Relaxed crystal structures

Fe5Co (Cmmm), relaxed in r2SCAN:
{"group": "Cmmm", "cell": {"a": 4.028, "b": 12.098, "c": 2.844}, "sites": [["Fe", "2a", 0, 0, 0], ["Fe", "4i", 0, 0.3358, 0], ["Fe", "4j", 0, 0.168, 0.5], ["Co", "2c", 0.5, 0, 0.5]]}

FeCo2 (P4/mmm), relaxed in r2SCAN:
{"group": "P4/mmm", "cell": {"a": 2.822, "c": 8.485}, "sites": [["Fe", "2g", 0, 0, 0.332], ["Co", "1a", 0, 0, 0], ["Co", "1d", 0.5, 0.5, 0.5], ["Co", "2h", 0.5, 0.5, 0.1662]]}

FeCo2 (I4/mmm), relaxed in r2SCAN:
{"group": "I4/mmm", "cell": {"a": 2.82, "c": 8.486}, "sites": [["Fe", "2a", 0, 0, 0], ["Co", "4e", 0, 0, 0.3341]]}

Fe2Co3Ge (P-3m1), relaxed in r2SCAN:
{"group": "P-3m1", "cell": {"a": 4.025, "c": 9.889}, "sites": [["Fe", "1a", 0, 0, 0], ["Fe", "1b", 0, 0, 0.5], ["Fe", "2d", "1/3", "2/3", 0.1661], ["Co", "2c", 0, 0, 0.2479], ["Co", "2d", "1/3", "2/3", 0.4168], ["Co", "2d", "1/3", "2/3", 0.9195], ["Ge", "2d", "1/3", "2/3", 0.667]]}

Fe2Co2Al (R-3m), relaxed in r2SCAN:
{"group": "R-3m", "cell": {"a": 4.01, "c": 12.512}, "sites": [["Fe", "6c", 0, 0, 0.2072], ["Co", "6c", 0, 0, 0.4031], ["Al", "3a", 0, 0, 0]]}
